Relaxed structures from a DFT study of these cases:
- the reaction Al(CH3COO)2* + CH3COOH(g) → Al(CH3COO)3* + H* (on O) at a top Al atom (originally bonded to 3 O) on bare amorphous Al2O3
- the reaction Al(CH3COO)3* + 3 H* (on O) → Al vacancy holding 3 H + Al(CH3COO)3(g) at a top Al atom (originally bonded to 3 O) on bare amorphous Al2O3
- the reaction Al* + 3 CH3COOH(g) → Al vacancy holding 3 H + Al(CH3COO)3(g) at a top Al atom (originally bonded to 3 O) on bare amorphous Al2O3
- a top Al atom (originally bonded to 3 O) carrying 2 CH3COO (the surface has 2 H on its O atoms) on bare amorphous Al2O3
- a top Al atom (originally bonded to 3 O) carrying 3 CH3COO (the surface has 3 H on its O atoms) on bare amorphous Al2O3

They can include metastable forms and reference structures, such as a clean host or a free molecule. Learned potentials proposed many of the starting structures, and made any amorphous part.

A slab (Al36C6H18O63), relaxed in r2SCAN+rVV10 with the first 52 atoms held:
123
Lattice="10.3634 0 0 -0.0736 10.699 0 0 0 30" pbc="T T F"
H 0.559 4.656 6
H 9.607 0.713 6.199
H 5.632 10.403 6.731
O 0.467 5.129 6.829
O 9.748 10.666 6.761
H 9.216 6.821 7.071
O 5.081 10.394 7.52
H 5.85 3.325 7.611
H 1.074 0.032 7.696
O 8.667 6.339 7.703
O 9.895 2.857 7.856
O 7.309 9.059 7.923
O 7.394 1.112 8.008
O 5.21 2.731 8.013
O 2.407 3.369 8.13
Al 9.449 4.684 8.081
Al 1.776 5.05 8.104
O 2.843 6.349 8.106
Al 8.641 10.293 8.097
O 1.708 0.529 8.281
Al 1.059 2.227 8.485
Al 5.694 1.061 8.626
O 7.882 4.029 8.639
O 9.609 8.793 8.656
Al 8.473 2.212 8.85
Al 5.698 9.097 8.78
Al 8.071 7.672 8.858
O 3.776 9.044 9.201
Al 3.864 3.176 9.336
O 0.419 4.942 9.326
O 9.387 0.712 9.424
Al 3.141 7.388 9.432
O 4.031 1.361 9.509
O 6.329 7.542 9.528
Al 2.936 10.63 9.5
O 5.972 10.427 9.972
Al 6.879 4.149 10.114
O 0.801 2.328 10.245
O 5.134 4.168 10.174
Al 10.305 8.272 10.16
O 1.593 7.613 10.329
O 9.011 7.104 10.36
O 7.605 2.534 10.503
O 2.728 4.054 10.619
Al 0.226 0.58 10.739
O 4.096 6.629 10.674
Al 0.954 4.024 10.781
O 1.936 10.629 10.955
O 7.274 5.504 11.122
Al 5.875 6.843 11.183
O 9.971 9.604 11.252
Al 4.009 4.947 11.604
H 9.032 9.715 11.502
Al 5.949 10.123 11.657
Al 8.947 6.015 11.772
Al 8.039 1.753 12.048
O 10.142 4.558 12.028
Al 1.819 7.183 12.05
O 6.332 8.389 12.149
O 9.802 1.391 12.173
O 7.388 0.181 12.344
O 0.094 7.343 12.504
O 2.416 5.61 12.603
O 5.208 5.954 12.616
O 4.473 10.534 12.56
O 4.485 3.575 12.812
Al 2.573 10.297 12.8
O 2.522 8.461 13.016
O 2.311 1.444 13.185
O 7.485 2.873 13.233
Al 0.55 1.291 13.509
O 8.517 5.802 13.474
Al 0.014 8.643 13.735
O 0.762 10.261 13.65
Al 3.502 2.524 13.76
Al 5.961 3.274 13.848
Al 6.991 8.513 13.78
Al 9.758 4.492 13.87
O 8.666 9.008 14.153
Al 4.957 0.052 14.323
Al 2.281 5.416 14.34
Al 5.136 6.151 14.306
O 0.172 2.77 14.422
O 4.965 1.827 14.541
O 2.645 3.702 14.823
O 6.501 7.154 14.766
O 6.385 9.921 14.813
O 3.386 9.996 14.78
O 6.008 4.708 14.926
O 0.623 5.425 14.873
O 3.506 6.606 14.855
Al 2.684 8.368 14.939
H 1.738 3.349 15.005
Al 7.641 5.638 15.002
O 0.899 7.996 15.162
O 8.614 4.154 15.328
Al 8.072 10.22 15.368
O 8.758 1.056 15.652
Al 9.327 2.653 15.746
O 8.734 6.643 16.068
Al 0.217 6.617 16.259
H 8.388 7.524 16.272
O 3.074 8.304 16.802
O 8.481 9.22 16.839
O 1.887 6.443 17.155
O 10.14 2.908 17.337
C 2.732 7.321 17.506
O 10.197 5.142 17.553
C 9.51 9.103 17.626
O 10.228 8.09 17.651
H 10.044 0.444 17.942
C 0.012 4.002 17.988
C 9.789 10.248 18.543
H 3.816 6.149 18.901
C 3.368 7.142 18.852
H 4.119 7.903 19.039
H 8.902 10.454 19.145
H 0.281 10.037 19.178
H 1.57 3.418 19.286
C 0.55 3.801 19.375
H 2.587 7.183 19.614
H 10.331 3.047 19.904
H 0.563 4.74 19.921

A slab (Al36C6H18O63), relaxed in r2SCAN+rVV10 with the first 52 atoms held:
123
Lattice="10.3634 0 0 -0.0736 10.699 0 0 0 30" pbc="T T F"
H 0.559 4.656 6
H 9.607 0.713 6.199
H 5.632 10.403 6.731
O 0.467 5.129 6.829
O 9.748 10.666 6.761
H 9.216 6.821 7.071
O 5.081 10.394 7.52
H 5.85 3.325 7.611
H 1.074 0.032 7.696
O 8.667 6.339 7.703
O 9.895 2.857 7.856
O 7.309 9.059 7.923
O 7.394 1.112 8.008
O 5.21 2.731 8.013
O 2.407 3.369 8.13
Al 9.449 4.684 8.081
Al 1.776 5.05 8.104
O 2.843 6.349 8.106
Al 8.641 10.293 8.097
O 1.708 0.529 8.281
Al 1.059 2.227 8.485
Al 5.694 1.061 8.626
O 7.882 4.029 8.639
O 9.609 8.793 8.656
Al 8.473 2.212 8.85
Al 5.698 9.097 8.78
Al 8.071 7.672 8.858
O 3.776 9.044 9.201
Al 3.864 3.176 9.336
O 0.419 4.942 9.326
O 9.387 0.712 9.424
Al 3.141 7.388 9.432
O 4.031 1.361 9.509
O 6.329 7.542 9.528
Al 2.936 10.63 9.5
O 5.972 10.427 9.972
Al 6.879 4.149 10.114
O 0.801 2.328 10.245
O 5.134 4.168 10.174
Al 10.305 8.272 10.16
O 1.593 7.613 10.329
O 9.011 7.104 10.36
O 7.605 2.534 10.503
O 2.728 4.054 10.619
Al 0.226 0.58 10.739
O 4.096 6.629 10.674
Al 0.954 4.024 10.781
O 1.936 10.629 10.955
O 7.274 5.504 11.122
Al 5.875 6.843 11.183
O 9.971 9.604 11.252
Al 4.009 4.947 11.604
H 9.036 9.644 11.508
Al 5.923 10.095 11.679
Al 8.951 6.034 11.785
Al 8.087 1.834 12.002
O 10.103 4.551 12.003
Al 1.821 7.161 12.05
O 9.791 1.377 12.181
O 6.319 8.378 12.173
O 7.436 0.215 12.384
O 0.088 7.295 12.484
O 4.437 10.543 12.531
O 2.407 5.583 12.596
O 5.221 5.933 12.62
O 4.438 3.54 12.798
Al 2.487 10.264 12.798
O 2.533 8.429 13.005
O 2.227 1.378 13.259
O 7.388 2.736 13.265
O 8.482 5.81 13.481
Al 0.419 1.207 13.648
O 0.721 10.172 13.588
Al 3.421 2.499 13.75
Al -0.017 8.562 13.757
Al 5.879 3.223 13.857
Al 9.786 4.532 13.857
Al 6.929 8.355 13.86
O 8.598 8.961 13.904
Al 7.948 10.623 14.097
Al 4.854 0.026 14.305
Al 5.109 6.07 14.322
O 0.266 2.872 14.356
Al 2.269 5.399 14.351
O 4.891 1.793 14.537
O 6.355 9.952 14.58
O 2.627 3.694 14.82
O 0.609 5.446 14.841
O 3.504 6.58 14.822
O 3.338 9.945 14.801
O 9.12 0.968 14.911
H 1.682 3.354 14.912
O 5.99 4.636 14.926
O 6.443 7.067 14.868
Al 7.638 5.583 15.04
Al 2.658 8.314 14.958
O 8.592 4.072 15.245
O 0.882 7.955 15.165
Al 9.356 2.58 15.583
O 8.746 6.557 16.09
Al 0.232 6.548 16.313
H 8.465 7.462 16.409
O 3.048 8.195 16.807
O 1.973 6.251 17.043
O 8.629 8.951 17.029
O 9.902 2.637 17.266
O 10.26 4.851 17.473
C 2.735 7.172 17.474
O 0.035 7.769 17.736
C 9.655 8.822 17.719
C 10.169 3.725 17.95
H 0.667 10.372 18.148
C 10.126 9.951 18.596
H 9.446 0.03 18.674
C 3.294 7.016 18.851
H 3.685 6.006 18.971
H 4.061 7.756 19.055
C 0.011 3.484 19.415
H 0.856 2.805 19.544
H 2.466 7.13 19.555
H 0.037 9.572 19.581
H 9.5 2.981 19.831
H 0.197 4.419 19.934

A slab (Al36C6H18O63), relaxed in r2SCAN+rVV10 with the first 52 atoms held:
123
Lattice="10.3634 0 0 -0.0736 10.699 0 0 0 30" pbc="T T F"
H 0.559 4.656 6
H 9.607 0.713 6.199
H 5.632 10.403 6.731
O 0.467 5.129 6.829
O 9.748 10.666 6.761
H 9.216 6.821 7.071
O 5.081 10.394 7.52
H 5.85 3.325 7.611
H 1.074 0.032 7.696
O 8.667 6.339 7.703
O 9.895 2.857 7.856
O 7.309 9.059 7.923
O 7.394 1.112 8.008
O 5.21 2.731 8.013
O 2.407 3.369 8.13
Al 9.449 4.684 8.081
Al 1.776 5.05 8.104
O 2.843 6.349 8.106
Al 8.641 10.293 8.097
O 1.708 0.529 8.281
Al 1.059 2.227 8.485
Al 5.694 1.061 8.626
O 7.882 4.029 8.639
O 9.609 8.793 8.656
Al 8.473 2.212 8.85
Al 5.698 9.097 8.78
Al 8.071 7.672 8.858
O 3.776 9.044 9.201
Al 3.864 3.176 9.336
O 0.419 4.942 9.326
O 9.387 0.712 9.424
Al 3.141 7.388 9.432
O 4.031 1.361 9.509
O 6.329 7.542 9.528
Al 2.936 10.63 9.5
O 5.972 10.427 9.972
Al 6.879 4.149 10.114
O 0.801 2.328 10.245
O 5.134 4.168 10.174
Al 10.305 8.272 10.16
O 1.593 7.613 10.329
O 9.011 7.104 10.36
O 7.605 2.534 10.503
O 2.728 4.054 10.619
Al 0.226 0.58 10.739
O 4.096 6.629 10.674
Al 0.954 4.024 10.781
O 1.936 10.629 10.955
O 7.274 5.504 11.122
Al 5.875 6.843 11.183
O 9.971 9.604 11.252
Al 4.009 4.947 11.604
H 9.035 9.701 11.51
Al 5.91 10.104 11.651
Al 8.965 6.026 11.774
Al 8.03 1.689 12.007
O 10.178 4.617 12.015
O 9.764 1.356 12.138
Al 1.818 7.195 12.065
O 6.315 8.384 12.146
O 7.346 0.162 12.34
O 0.095 7.371 12.521
O 4.463 10.56 12.549
O 2.451 5.624 12.615
O 5.226 5.933 12.611
O 4.464 3.55 12.819
Al 2.564 10.325 12.826
O 2.52 8.486 13.013
O 2.297 1.513 13.186
O 7.496 2.676 13.437
Al 0.554 1.339 13.468
O 8.543 5.801 13.47
O 0.747 10.306 13.628
Al 6.995 8.527 13.767
Al 0.024 8.674 13.764
Al 3.44 2.585 13.868
Al 5.889 3.277 13.873
Al 9.895 4.612 13.914
O 10.291 2.801 14.197
O 8.658 9.034 14.161
Al 4.94 0.077 14.313
Al 5.169 6.169 14.302
Al 2.362 5.459 14.366
O 4.944 1.846 14.573
O 3.334 10.077 14.726
O 3.564 6.687 14.84
O 6.538 7.162 14.758
O 6.342 9.9 14.806
Al 8.654 2.578 14.875
O 2.767 3.819 14.947
O 6.049 4.715 14.898
O 0.708 5.536 14.861
Al 2.703 8.42 14.945
Al 7.693 5.692 15.023
O 0.925 8.075 15.194
O 8.642 4.216 15.363
Al 8.02 10.182 15.415
O 8.566 1.077 15.634
H 2.137 3.676 15.789
O 8.81 6.698 16.047
Al 0.304 6.651 16.324
H 8.46 7.558 16.319
O 3.178 8.451 16.767
O 8.516 9.243 16.87
O 1.322 3.481 16.96
O 2.024 6.592 17.176
O -0.005 5.235 17.505
C 2.831 7.499 17.52
H 10.349 0.474 17.573
C 0.447 4.06 17.649
C 9.607 9.18 17.593
O 10.285 8.149 17.678
H 9.299 2.756 18.349
C 10.003 10.419 18.318
C 10.173 3.267 18.764
H 9.228 0.124 18.87
C 3.414 7.42 18.895
H 3.929 6.464 19.003
H 0.483 10.23 18.975
H 0.496 2.516 19.149
H 4.096 8.242 19.086
H 9.827 3.927 19.558
H 2.597 7.422 19.619

A slab (Al36C6H18O63), relaxed in r2SCAN+rVV10 with the first 52 atoms held:
123
Lattice="10.3634 0 0 -0.0736 10.699 0 0 0 30" pbc="T T F"
H 0.559 4.656 6
H 9.607 0.713 6.199
H 5.632 10.403 6.731
O 0.467 5.129 6.829
O 9.748 10.666 6.761
H 9.216 6.821 7.071
O 5.081 10.394 7.52
H 5.85 3.325 7.611
H 1.074 0.032 7.696
O 8.667 6.339 7.703
O 9.895 2.857 7.856
O 7.309 9.059 7.923
O 7.394 1.112 8.008
O 5.21 2.731 8.013
O 2.407 3.369 8.13
Al 9.449 4.684 8.081
Al 1.776 5.05 8.104
O 2.843 6.349 8.106
Al 8.641 10.293 8.097
O 1.708 0.529 8.281
Al 1.059 2.227 8.485
Al 5.694 1.061 8.626
O 7.882 4.029 8.639
O 9.609 8.793 8.656
Al 8.473 2.212 8.85
Al 5.698 9.097 8.78
Al 8.071 7.672 8.858
O 3.776 9.044 9.201
Al 3.864 3.176 9.336
O 0.419 4.942 9.326
O 9.387 0.712 9.424
Al 3.141 7.388 9.432
O 4.031 1.361 9.509
O 6.329 7.542 9.528
Al 2.936 10.63 9.5
O 5.972 10.427 9.972
Al 6.879 4.149 10.114
O 0.801 2.328 10.245
O 5.134 4.168 10.174
Al 10.305 8.272 10.16
O 1.593 7.613 10.329
O 9.011 7.104 10.36
O 7.605 2.534 10.503
O 2.728 4.054 10.619
Al 0.226 0.58 10.739
O 4.096 6.629 10.674
Al 0.954 4.024 10.781
O 1.936 10.629 10.955
O 7.274 5.504 11.122
Al 5.875 6.843 11.183
O 9.971 9.604 11.252
Al 4.009 4.947 11.604
Al 8.861 5.927 11.618
Al 6.022 10.122 11.676
Al 8.096 1.786 12.011
O 10.163 4.783 11.978
Al 2.03 7.231 12.086
O 6.383 8.388 12.109
O 9.849 1.424 12.235
O 7.256 0.398 12.489
O 4.536 10.592 12.488
O 5.275 5.977 12.639
O 2.521 5.632 12.652
O 4.595 3.588 12.777
O 0.38 7.425 12.84
Al 2.741 10.33 12.787
Al 10.151 9.11 12.926
O 2.816 8.496 12.992
O 2.46 1.487 13.117
O 7.671 3.026 13.237
O 8.391 6.665 13.16
Al 0.751 1.322 13.465
Al 7.304 8.136 13.61
O 0.879 10.291 13.625
Al 3.563 2.615 13.82
Al 6.026 3.309 13.825
O 8.693 9.243 13.866
Al 9.922 6.159 14.026
Al 5.079 0.107 14.239
Al 5.289 6.13 14.343
Al 2.467 5.399 14.419
O 5.095 1.884 14.502
O 0.359 2.673 14.514
Al 8.95 3.007 14.538
O 6.374 9.861 14.734
O 3.471 10.137 14.726
H 1.183 3.226 14.757
O 2.679 3.732 14.801
O 8.959 4.721 14.869
O 3.691 6.629 14.884
O 6.603 7.15 14.94
Al 3.057 8.426 14.913
Al 7.966 10.531 14.905
O 6.179 4.682 14.964
O 0.962 5.912 15.106
O 8.527 1.447 15.177
H 0.966 9.289 15.189
Al 7.66 5.762 15.48
O 1.316 8.425 15.459
O 9.211 7.107 15.561
H 8.891 8.03 15.603
O 8.67 9.597 16.393
Al 0.506 7.092 16.507
O 3.616 8.345 16.755
O 7.809 5.535 17.277
C 9.522 9.591 17.344
O 2.043 6.926 17.518
C 3.134 7.576 17.622
O 10.197 8.572 17.63
O 10.011 5.86 17.704
H 9.179 0.949 17.767
C 8.862 5.467 18.006
C 9.802 0.141 18.142
H 0.492 0.421 18.082
H 4.296 6.334 18.866
C 3.911 7.357 18.884
H 4.74 8.054 18.954
H 8.197 3.866 19.239
H 9.512 10.633 19.191
C 8.661 4.846 19.356
H 3.251 7.438 19.748
H 9.602 4.767 19.891
H 7.959 5.462 19.921

A slab (Al36C6H18O63), relaxed in r2SCAN+rVV10 with the first 52 atoms held:
123
Lattice="10.3634 0 0 -0.0736 10.699 0 0 0 30" pbc="T T F"
H 0.559 4.656 6
H 9.607 0.713 6.199
H 5.632 10.403 6.731
O 0.467 5.129 6.829
O 9.748 10.666 6.761
H 9.216 6.821 7.071
O 5.081 10.394 7.52
H 5.85 3.325 7.611
H 1.074 0.032 7.696
O 8.667 6.339 7.703
O 9.895 2.857 7.856
O 7.309 9.059 7.923
O 7.394 1.112 8.008
O 5.21 2.731 8.013
O 2.407 3.369 8.13
Al 9.449 4.684 8.081
Al 1.776 5.05 8.104
O 2.843 6.349 8.106
Al 8.641 10.293 8.097
O 1.708 0.529 8.281
Al 1.059 2.227 8.485
Al 5.694 1.061 8.626
O 7.882 4.029 8.639
O 9.609 8.793 8.656
Al 8.473 2.212 8.85
Al 5.698 9.097 8.78
Al 8.071 7.672 8.858
O 3.776 9.044 9.201
Al 3.864 3.176 9.336
O 0.419 4.942 9.326
O 9.387 0.712 9.424
Al 3.141 7.388 9.432
O 4.031 1.361 9.509
O 6.329 7.542 9.528
Al 2.936 10.63 9.5
O 5.972 10.427 9.972
Al 6.879 4.149 10.114
O 0.801 2.328 10.245
O 5.134 4.168 10.174
Al 10.305 8.272 10.16
O 1.593 7.613 10.329
O 9.011 7.104 10.36
O 7.605 2.534 10.503
O 2.728 4.054 10.619
Al 0.226 0.58 10.739
O 4.096 6.629 10.674
Al 0.954 4.024 10.781
O 1.936 10.629 10.955
O 7.274 5.504 11.122
Al 5.875 6.843 11.183
O 9.971 9.604 11.252
Al 4.009 4.947 11.604
Al 5.964 10.157 11.715
Al 8.91 6.001 11.794
O 10.016 4.5 11.916
Al 8.179 1.847 12.003
Al 1.796 7.216 12.04
O 9.849 1.309 12.209
O 6.317 8.419 12.18
O 2.28 5.648 12.493
O 7.255 0.466 12.626
O 5.273 5.871 12.557
O 0.092 7.334 12.587
O 4.429 10.499 12.598
Al 2.536 10.296 12.66
O 2.722 8.421 12.918
Al 10.009 9.017 12.909
O 7.863 3.052 13.246
O 3.852 3.961 13.199
O 2.353 1.31 13.471
O 8.5 5.706 13.535
O 0.901 10.075 13.483
Al 9.402 4.123 13.63
Al 0.493 1.119 13.728
Al 6.92 8.38 13.874
O 8.554 9.063 13.882
Al 3.471 2.504 14.035
Al 2.542 5.047 14.132
H 0.489 6.178 14.238
O 0.098 2.8 14.292
Al 5.252 5.79 14.252
Al 7.977 0.101 14.432
Al 4.853 10.646 14.365
O 5.019 1.758 14.472
Al 6.539 2.81 14.483
Al 3.045 8.123 14.636
O 0.807 5.398 14.738
O 6.384 9.873 14.723
O 3.636 6.39 14.784
O 6.474 6.982 14.785
O 6.199 4.463 14.931
O 9.6 0.617 14.956
O 3.704 9.627 15.124
Al 7.695 5.653 15.246
O 2.739 3.593 15.273
H 9.372 7.452 15.322
O 7.502 1.687 15.423
O 8.903 4.195 15.541
Al 9.207 2.306 15.563
O 1.57 7.879 15.656
H 2.039 3.45 15.926
O 9.08 6.744 15.903
Al 10.172 5.351 16.416
C 1.582 7.543 16.894
O 0.843 3.912 17.135
O 7.139 5.582 17.109
O 9.828 2.172 17.293
O 1.001 6.522 17.317
H 3.23 8.785 17.457
C 0.346 2.933 17.777
C 2.281 8.437 17.866
O 9.153 5.206 18.019
H 1.657 9.327 17.986
C 7.891 5.368 18.088
H 2.404 7.946 18.826
H 1.936 2.654 19.148
C 0.846 2.677 19.157
H 6.222 5.517 19.425
C 7.28 5.272 19.455
H 0.44 1.757 19.565
H 0.55 3.53 19.771
H 7.41 4.254 19.827
H 7.808 5.936 20.139

A slab (Al36C6H18O63), relaxed in r2SCAN+rVV10 with the first 52 atoms held:
123
Lattice="10.3634 0 0 -0.0736 10.699 0 0 0 30" pbc="T T F"
H 0.559 4.656 6
H 9.607 0.713 6.199
H 5.632 10.403 6.731
O 0.467 5.129 6.829
O 9.748 10.666 6.761
H 9.216 6.821 7.071
O 5.081 10.394 7.52
H 5.85 3.325 7.611
H 1.074 0.032 7.696
O 8.667 6.339 7.703
O 9.895 2.857 7.856
O 7.309 9.059 7.923
O 7.394 1.112 8.008
O 5.21 2.731 8.013
O 2.407 3.369 8.13
Al 9.449 4.684 8.081
Al 1.776 5.05 8.104
O 2.843 6.349 8.106
Al 8.641 10.293 8.097
O 1.708 0.529 8.281
Al 1.059 2.227 8.485
Al 5.694 1.061 8.626
O 7.882 4.029 8.639
O 9.609 8.793 8.656
Al 8.473 2.212 8.85
Al 5.698 9.097 8.78
Al 8.071 7.672 8.858
O 3.776 9.044 9.201
Al 3.864 3.176 9.336
O 0.419 4.942 9.326
O 9.387 0.712 9.424
Al 3.141 7.388 9.432
O 4.031 1.361 9.509
O 6.329 7.542 9.528
Al 2.936 10.63 9.5
O 5.972 10.427 9.972
Al 6.879 4.149 10.114
O 0.801 2.328 10.245
O 5.134 4.168 10.174
Al 10.305 8.272 10.16
O 1.593 7.613 10.329
O 9.011 7.104 10.36
O 7.605 2.534 10.503
O 2.728 4.054 10.619
Al 0.226 0.58 10.739
O 4.096 6.629 10.674
Al 0.954 4.024 10.781
O 1.936 10.629 10.955
O 7.274 5.504 11.122
Al 5.875 6.843 11.183
O 9.971 9.604 11.252
Al 4.009 4.947 11.604
Al 5.959 10.137 11.711
Al 8.929 6.03 11.8
O 9.999 4.489 11.904
Al 8.167 1.811 11.984
Al 1.755 7.184 12.054
O 9.848 1.315 12.211
O 6.323 8.406 12.187
O 2.292 5.641 12.537
O 0.037 7.326 12.525
O 7.249 0.444 12.619
O 5.275 5.865 12.564
O 4.423 10.469 12.594
Al 2.533 10.27 12.658
O 2.693 8.397 12.918
Al 10.007 9.007 12.899
O 7.837 3.013 13.233
O 3.854 3.928 13.183
O 2.356 1.3 13.484
O 8.478 5.683 13.528
O 0.897 10.065 13.48
Al 9.301 4.091 13.561
Al 0.506 1.11 13.718
Al 6.946 8.377 13.877
O 8.561 9.085 13.869
Al 3.509 2.471 14.032
Al 2.638 5.045 14.172
O 0.109 2.824 14.272
Al 5.321 5.8 14.26
Al 7.982 0.094 14.429
O 5.049 1.718 14.448
Al 4.858 10.612 14.358
Al 6.533 2.794 14.499
Al 3.05 8.093 14.627
O 6.391 9.859 14.73
H 0.785 4.1 14.774
O 3.707 6.389 14.799
O 6.533 6.981 14.8
O 9.608 0.643 14.937
O 6.232 4.456 14.946
O 0.967 5.088 14.919
H 9.617 7.158 15.111
O 3.696 9.605 15.113
Al 7.758 5.653 15.263
O 7.501 1.671 15.431
O 2.95 3.543 15.352
O 8.919 4.155 15.542
Al 9.195 2.299 15.586
O 1.597 7.768 15.647
O 9.21 6.691 15.848
H 2.362 3.437 16.109
Al 10.248 5.296 16.453
C 1.617 7.487 16.898
O 7.204 5.639 17.108
O 9.796 2.112 17.31
O 0.865 3.81 17.251
O 1.067 6.465 17.361
H 3.212 8.816 17.415
C 0.346 2.813 17.833
C 2.279 8.443 17.837
H 1.616 9.308 17.929
O 9.196 5.197 18.031
C 7.943 5.404 18.093
H 2.422 7.989 18.812
C 0.841 2.447 19.191
H 1.93 2.398 19.179
H 6.285 5.668 19.425
H 0.413 1.51 19.533
C 7.318 5.334 19.456
H 7.354 4.298 19.801
H 0.567 3.258 19.869
H 7.897 5.931 20.159

A slab (Al36C6H18O63), relaxed in r2SCAN+rVV10 with the first 52 atoms held:
123
Lattice="10.3634 0 0 -0.0736 10.699 0 0 0 30" pbc="T T F"
H 0.559 4.656 6
H 9.607 0.713 6.199
H 5.632 10.403 6.731
O 0.467 5.129 6.829
O 9.748 10.666 6.761
H 9.216 6.821 7.071
O 5.081 10.394 7.52
H 5.85 3.325 7.611
H 1.074 0.032 7.696
O 8.667 6.339 7.703
O 9.895 2.857 7.856
O 7.309 9.059 7.923
O 7.394 1.112 8.008
O 5.21 2.731 8.013
O 2.407 3.369 8.13
Al 9.449 4.684 8.081
Al 1.776 5.05 8.104
O 2.843 6.349 8.106
Al 8.641 10.293 8.097
O 1.708 0.529 8.281
Al 1.059 2.227 8.485
Al 5.694 1.061 8.626
O 7.882 4.029 8.639
O 9.609 8.793 8.656
Al 8.473 2.212 8.85
Al 5.698 9.097 8.78
Al 8.071 7.672 8.858
O 3.776 9.044 9.201
Al 3.864 3.176 9.336
O 0.419 4.942 9.326
O 9.387 0.712 9.424
Al 3.141 7.388 9.432
O 4.031 1.361 9.509
O 6.329 7.542 9.528
Al 2.936 10.63 9.5
O 5.972 10.427 9.972
Al 6.879 4.149 10.114
O 0.801 2.328 10.245
O 5.134 4.168 10.174
Al 10.305 8.272 10.16
O 1.593 7.613 10.329
O 9.011 7.104 10.36
O 7.605 2.534 10.503
O 2.728 4.054 10.619
Al 0.226 0.58 10.739
O 4.096 6.629 10.674
Al 0.954 4.024 10.781
O 1.936 10.629 10.955
O 7.274 5.504 11.122
Al 5.875 6.843 11.183
O 9.971 9.604 11.252
Al 4.009 4.947 11.604
Al 5.947 10.161 11.719
Al 8.932 5.996 11.77
O 10.023 4.487 11.917
Al 8.168 1.863 12.018
Al 1.777 7.211 12.039
O 9.84 1.317 12.207
O 6.286 8.416 12.175
O 2.246 5.636 12.497
O 7.224 0.487 12.629
O 5.278 5.857 12.553
O 0.068 7.328 12.555
O 4.411 10.502 12.605
Al 2.524 10.292 12.659
O 2.711 8.414 12.908
Al 9.986 9.005 12.915
O 3.862 4 13.247
O 7.857 3.066 13.271
O 2.338 1.318 13.465
O 8.532 5.701 13.506
O 0.889 10.067 13.479
Al 0.476 1.104 13.727
Al 9.479 4.132 13.656
O 8.502 9.075 13.831
Al 6.887 8.367 13.872
Al 3.444 2.519 14.043
Al 2.454 5.063 14.152
Al 5.167 5.743 14.245
O 0.097 2.776 14.322
H 0.39 6.219 14.329
Al 7.942 0.077 14.412
Al 4.817 10.645 14.376
O 4.99 1.768 14.486
Al 6.529 2.798 14.506
Al 2.995 8.127 14.634
O 0.658 5.362 14.72
O 6.422 6.941 14.749
O 6.342 9.855 14.72
O 3.575 6.386 14.79
O 9.567 0.594 14.932
O 6.185 4.47 15
Al 7.674 5.618 15.045
O 3.649 9.633 15.125
O 2.672 3.605 15.265
O 7.468 1.65 15.428
O 1.468 7.846 15.542
Al 9.172 2.267 15.561
O 8.823 4.144 15.555
H 1.968 3.456 15.916
O 8.773 6.577 16.092
Al 10.012 5.271 16.528
C 1.268 7.664 16.794
H 8.478 6.967 16.966
O 0.809 3.88 17.114
O 9.839 2.107 17.269
O 0.792 6.603 17.252
H 2.509 9.274 17.431
H 0.779 9.537 17.57
C 0.361 2.865 17.747
C 1.572 8.796 17.718
O 9.219 5.005 18.214
O 8.204 6.975 18.563
H 1.574 8.468 18.753
C 8.558 5.849 18.936
H 2.025 2.397 18.957
C 0.951 2.552 19.076
H 0.488 1.676 19.519
H 0.823 3.427 19.715
H 7.758 4.387 20.273
C 8.234 5.366 20.326
H 7.59 6.074 20.841
H 9.162 5.243 20.887
